Relaxed structures: R-3m Ba3Nb2O8(01-15) on Fm-3m CrN(100)

1 cell of Ba3Nb2O8(01-15) on 4 of CrN(100), with [2-1-10] along [011]; the film is strained by +2.8% and −0.6% in the plane and −1.1% along its normal. The learned potential PET-MAD placed the film on the substrate, for up to three pairs of terminations. DFT then relaxed up to 6 Å on each side of the interface, with the rest of the substrate held and the rest of the film rigid, and the same atoms of each slab alone.

The interface (18 Ba, 88 Cr, 88 N, 12 Nb and 48 O atoms), relaxed in r2SCAN+rVV10:
254
Lattice="-5.9706 0 0 -2.9853 -11.531 0 0 0 56" pbc="T T F"
N -7.463 -11.133 7.377
N -4.478 -11.133 7.377
Cr -5.971 -9.692 7.377
Cr -2.985 -9.692 7.377
N -7.463 -8.251 7.377
N -4.478 -8.251 7.377
Cr -5.971 -6.809 7.377
Cr -2.985 -6.809 7.377
N -4.478 -5.368 7.377
N -1.493 -5.368 7.377
Cr -5.971 -3.927 7.377
Cr -2.985 -3.927 7.377
N -4.478 -2.485 7.377
N -1.493 -2.485 7.377
Cr -5.971 -1.044 7.377
Cr -2.985 -1.044 7.377
Cr -7.463 -11.029 9.449
Cr -4.478 -11.029 9.449
N -5.971 -9.588 9.449
N -2.985 -9.588 9.449
Cr -7.463 -8.146 9.449
Cr -4.478 -8.146 9.449
N -5.971 -6.705 9.449
N -2.985 -6.705 9.449
Cr -4.478 -5.264 9.449
Cr -1.493 -5.264 9.449
N -5.971 -3.822 9.449
N -2.985 -3.822 9.449
Cr -4.478 -2.381 9.449
Cr -1.493 -2.381 9.449
N -5.971 -0.94 9.449
N -2.985 -0.94 9.449
N -7.463 -10.925 11.522
N -4.478 -10.925 11.522
Cr -5.971 -9.483 11.522
Cr -2.985 -9.483 11.522
N -7.463 -8.042 11.522
N -4.478 -8.042 11.522
Cr -5.971 -6.601 11.522
Cr -2.985 -6.601 11.522
N -4.478 -5.159 11.522
N -1.493 -5.159 11.522
Cr -5.971 -3.718 11.522
Cr -2.985 -3.718 11.522
N -4.478 -2.276 11.522
N -1.493 -2.276 11.522
Cr -5.971 -0.835 11.522
Cr -2.985 -0.835 11.522
Cr -7.463 -10.82 13.594
Cr -4.478 -10.82 13.594
N -5.971 -9.379 13.594
N -2.985 -9.379 13.594
Cr -7.463 -7.938 13.594
Cr -4.478 -7.938 13.594
N -5.971 -6.496 13.594
N -2.985 -6.496 13.594
Cr -4.478 -5.055 13.594
Cr -1.493 -5.055 13.594
N -5.971 -3.614 13.594
N -2.985 -3.614 13.594
Cr -4.478 -2.172 13.594
Cr -1.493 -2.172 13.594
N -5.971 -0.731 13.594
N -2.985 -0.731 13.594
N -7.463 -10.716 15.666
N -4.478 -10.716 15.666
Cr -5.971 -9.275 15.666
Cr -2.985 -9.275 15.666
N -7.463 -7.833 15.666
N -4.478 -7.833 15.666
Cr -5.971 -6.392 15.666
Cr -2.985 -6.392 15.666
N -4.478 -4.95 15.666
N -1.493 -4.95 15.666
Cr -5.971 -3.509 15.666
Cr -2.985 -3.509 15.666
N -4.478 -2.068 15.666
N -1.493 -2.068 15.666
Cr -5.971 -0.626 15.666
Cr -2.985 -0.626 15.666
Cr -7.463 -10.612 17.739
Cr -4.478 -10.612 17.739
N -5.971 -9.17 17.739
N -2.985 -9.17 17.739
Cr -7.463 -7.729 17.739
Cr -4.478 -7.729 17.739
N -5.971 -6.287 17.739
N -2.985 -6.287 17.739
Cr -4.478 -4.846 17.739
Cr -1.493 -4.846 17.739
N -5.971 -3.405 17.739
N -2.985 -3.405 17.739
Cr -4.478 -1.963 17.739
Cr -1.493 -1.963 17.739
N -5.971 -0.522 17.739
N -2.985 -0.522 17.739
N -7.463 -10.507 19.811
N -4.478 -10.507 19.811
Cr -5.971 -9.066 19.811
Cr -2.985 -9.066 19.811
N -7.463 -7.624 19.811
N -4.478 -7.624 19.811
Cr -5.971 -6.183 19.811
Cr -2.985 -6.183 19.811
N -4.478 -4.742 19.811
N -1.493 -4.742 19.811
Cr -5.971 -3.3 19.811
Cr -2.985 -3.3 19.811
N -4.478 -1.859 19.811
N -1.493 -1.859 19.811
Cr -5.971 -0.418 19.811
Cr -2.985 -0.418 19.811
Cr -7.463 -10.403 21.883
Cr -4.478 -10.403 21.883
N -5.971 -8.961 21.883
N -2.985 -8.961 21.883
Cr -7.463 -7.52 21.883
Cr -4.478 -7.52 21.883
N -5.971 -6.079 21.883
N -2.985 -6.079 21.883
Cr -4.478 -4.637 21.883
Cr -1.493 -4.637 21.883
N -5.971 -3.196 21.883
N -2.985 -3.196 21.883
Cr -4.478 -1.755 21.883
Cr -1.493 -1.755 21.883
N -5.971 -0.313 21.883
N -2.985 -0.313 21.883
N -7.464 -10.296 23.936
N -4.476 -10.297 23.921
Cr -2.983 -8.854 23.943
Cr -2.979 -5.974 23.932
N -4.477 -4.535 23.934
Cr -5.969 -3.077 23.924
Cr -2.985 -3.077 23.927
N -4.477 -1.649 23.93
N -1.494 -1.648 23.936
Cr -5.967 -8.868 23.967
N -7.461 -7.414 23.957
N -4.474 -7.415 23.963
Cr -5.968 -5.985 23.959
N -1.488 -4.536 23.957
Cr -5.971 -0.205 23.954
Cr -2.988 -0.206 23.953
Cr -7.46 -10.194 26.039
Cr -4.482 -10.201 26.023
N -2.98 -8.762 26.033
N -5.965 -8.747 26.039
Cr -4.482 -7.303 26.038
N -2.973 -5.885 26.024
Cr -4.471 -4.424 25.989
Cr -1.481 -4.426 26.005
N -5.973 -3.011 26
N -2.979 -3.009 26.003
Cr -4.486 -1.529 26.02
Cr -1.501 -1.511 26.016
N -5.97 -0.112 26.025
N -2.994 -0.112 26.029
Cr -7.434 -7.313 26.052
N -5.963 -5.873 26.06
Cr -6.013 -2.89 27.923
Cr -2.978 -2.869 27.935
N -4.465 -10.102 28.005
Cr -2.972 -8.626 27.975
Cr -2.967 -5.771 27.958
N -4.449 -4.295 28.042
N -4.5 -1.496 28.036
Cr -6.022 -11.524 28.109
N -7.482 -10.068 28.069
Cr -5.922 -8.675 28.133
N -7.46 -7.192 28.146
N -1.501 -4.317 28.144
N -1.513 -1.464 28.061
Cr -0.024 -0.003 28.117
N -4.43 -7.185 28.158
Cr -5.918 -5.704 28.165
O -5.562 -8.81 30.103
O -3.291 -0.118 30.132
O -0.061 -0.098 30.144
O -5.574 -5.519 30.218
Nb -5.04 -7.202 30.875
Ba -4.717 -2.35 30.855
Nb -1.691 -0.412 30.986
Ba -7.758 -9.568 31.092
Ba -1.928 -4.92 31.072
O -1.72 -2.216 31.443
O -3.329 -7.259 31.625
O -6.189 -7.365 32.316
O -4.686 -11.012 32.569
O -3.679 -4.075 32.947
O -4.808 -0.956 32.974
O -6.668 -4.4 33.364
O -7.872 -9.521 33.784
Nb -5.005 -4.53 34.164
Ba -2.026 -2.114 34.243
Ba -4.959 -9.039 34.258
Ba -1.997 -6.774 34.287
Nb -7.917 -11.298 34.367
O -4.746 -6.269 34.771
O -3.435 -0.107 35.402
O -0.462 -0.081 35.391
O -4.927 -3.381 35.603
O -1.947 -5.096 36.203
O -6.415 -8.385 36.407
O -3.443 -8.385 36.413
O -1.931 -2.16 37.022
Ba -4.927 -10.944 37.545
Nb -7.913 -8.693 37.453
Ba -4.927 -6.306 37.535
Ba -4.926 -1.666 37.526
Nb -1.943 -3.918 37.618
O -7.912 -10.451 38.049
O -6.42 -4.24 38.666
O -3.447 -4.214 38.656
O -7.912 -7.515 38.867
O -4.932 -9.229 39.467
O -3.443 -0.987 39.678
O -0.445 -0.987 39.671
O -4.916 -6.294 40.286
Nb -1.942 -1.296 40.717
Ba -7.912 -10.439 40.8
Ba -1.94 -5.799 40.79
Ba -4.927 -3.547 40.809
Nb -4.928 -8.052 40.882
O -1.942 -3.053 41.313
O -3.435 -8.373 41.931
O -6.433 -8.347 41.92
O -1.942 -0.117 42.132
O -4.932 -1.832 42.731
O -6.429 -5.121 42.942
O -3.43 -5.12 42.935
O -7.666 -10.485 43.557
Ba -4.959 -9.91 44.025
Nb -4.937 -5.369 44.007
Ba -7.934 -7.617 44.077
Ba -1.954 -3.086 44.076
Nb -4.959 -0.687 44.167
O -5.002 -7.101 44.717
O -0.671 -0.783 44.954
O -5.037 -4.005 45.244
O -3.604 -1.161 45.35
O -2.163 -5.628 45.687
O -3.159 -9.333 45.942
O -6.154 -9.515 46.759
O -1.715 -2.926 47.043
Ba -1.875 -0.321 47.155
Nb -7.941 -9.763 47.314
Nb -1.846 -4.789 47.313
Ba -4.608 -7.259 47.462
Ba -4.85 -2.918 47.472
O -5.219 -0.023 47.844
O -6.22 -5.275 48.06
O -3.373 -5 48.296
O -2.511 -8.551 48.54

The strained slab of R-3m Ba3Nb2O8(01-15) alone (18 Ba, 12 Nb and 48 O atoms), relaxed in r2SCAN+rVV10:
78
Lattice="-5.9706 0 0 -2.9853 -11.531 0 0 0 32" pbc="T T F"
O -5.443 -8.176 6.626
O -3.336 -0.206 6.844
O -3.211 -11.454 7.139
O -5.197 -5.189 7.338
Ba -7.548 -9.476 7.729
Ba -4.837 -2.292 7.707
Nb -4.925 -6.973 7.865
Nb -1.833 -0.421 7.856
Ba -1.853 -4.899 8.012
O -1.697 -2.28 8.13
O -3.144 -7.231 8.434
O -6.119 -7.414 9.226
O -5.192 -11.115 9.474
O -3.554 -4.066 9.833
O -5.035 -1.208 9.94
O -6.594 -4.409 10.194
O -7.971 -9.635 10.467
Nb -4.925 -4.515 11.003
Ba -4.907 -9.122 11.094
Ba -1.945 -6.825 11.148
Ba -1.912 -2.121 11.097
Nb -7.89 -11.369 11.168
O -4.671 -6.252 11.607
O -3.403 -0.099 12.238
O -0.43 -0.073 12.227
O -4.895 -3.374 12.439
O -1.915 -5.088 13.038
O -6.383 -8.377 13.242
O -3.411 -8.378 13.249
O -1.899 -2.153 13.857
Nb -7.88 -8.686 14.288
Ba -4.895 -10.937 14.38
Ba -4.895 -6.299 14.371
Ba -4.893 -1.659 14.361
Nb -1.91 -3.911 14.454
O -7.88 -10.444 14.884
O -6.388 -4.232 15.502
O -3.415 -4.206 15.491
O -7.88 -7.507 15.703
O -4.9 -9.222 16.302
O -3.411 -0.98 16.513
O -0.412 -0.98 16.507
O -4.884 -6.286 17.122
Ba -7.88 -10.432 17.635
Ba -1.908 -5.792 17.625
Ba -4.895 -3.539 17.644
Nb -1.91 -1.288 17.552
Nb -4.896 -8.044 17.718
O -1.909 -3.046 18.148
O -3.403 -8.366 18.766
O -6.4 -8.34 18.755
O -1.91 -0.109 18.967
O -4.9 -1.824 19.566
O -6.396 -5.113 19.777
O -3.398 -5.113 19.771
O -7.633 -10.477 20.392
Nb -4.905 -5.361 20.843
Ba -4.927 -9.902 20.86
Ba -7.901 -7.61 20.912
Ba -1.921 -3.079 20.911
Nb -4.926 -0.679 21.002
O -4.97 -7.093 21.552
O -0.639 -0.775 21.79
O -5.005 -3.997 22.08
O -3.572 -1.153 22.186
O -2.13 -5.621 22.523
O -3.126 -9.326 22.777
O -6.122 -9.507 23.594
O -1.682 -2.919 23.879
Ba -1.842 -0.314 23.99
Nb -7.909 -9.755 24.149
Nb -1.814 -4.782 24.148
Ba -4.576 -7.251 24.297
Ba -4.818 -2.91 24.308
O -5.187 -0.016 24.68
O -6.188 -5.268 24.896
O -3.34 -4.992 25.131
O -2.479 -8.544 25.375
